Relaxed crystal structures

YScS3 (Pnma), relaxed in r2SCAN+rVV10:
{"group": "Pnma", "cell": {"a": 8.794, "b": 3.803, "c": 12.694}, "sites": [["Sc", "4c", 0.1699, 0.25, 0.042], ["Y", "4c", -0.0191, 0.25, 0.6688], ["S", "4c", -0.0094, 0.25, 0.8854], ["S", "4c", 0.1539, 0.25, 0.466], ["S", "4c", 0.3117, 0.25, 0.2117]]}

ScUS3 (Cmcm), relaxed in r2SCAN+rVV10:
{"group": "Cmcm", "cell": {"a": 3.744, "b": 12.151, "c": 9.192}, "sites": [["U", "4c", 0, 0.2526, 0.25], ["Sc", "4a", 0, 0, 0], ["S", "4c", 0, 0.9198, 0.25], ["S", "8f", 0, 0.6408, 0.4395]]}

ScPuS3 (Pnma), relaxed in r2SCAN+rVV10:
{"group": "Pnma", "cell": {"a": 7.127, "b": 9.475, "c": 6.41}, "sites": [["Pu", "4c", 0.1005, 0.25, 0.9612], ["Sc", "4b", 0, 0, 0.5], ["S", "4c", 0.4579, 0.25, 0.1347], ["S", "8d", 0.3134, 0.0651, 0.6759]]}

ScThS3 (Cmcm), relaxed in r2SCAN:
{"group": "Cmcm", "cell": {"a": 3.823, "b": 12.254, "c": 9.174}, "sites": [["Th", "4c", 0, 0.2466, 0.25], ["Sc", "4a", 0, 0, 0], ["S", "4c", 0, 0.9154, 0.25], ["S", "8f", 0, 0.64, 0.4388]]}
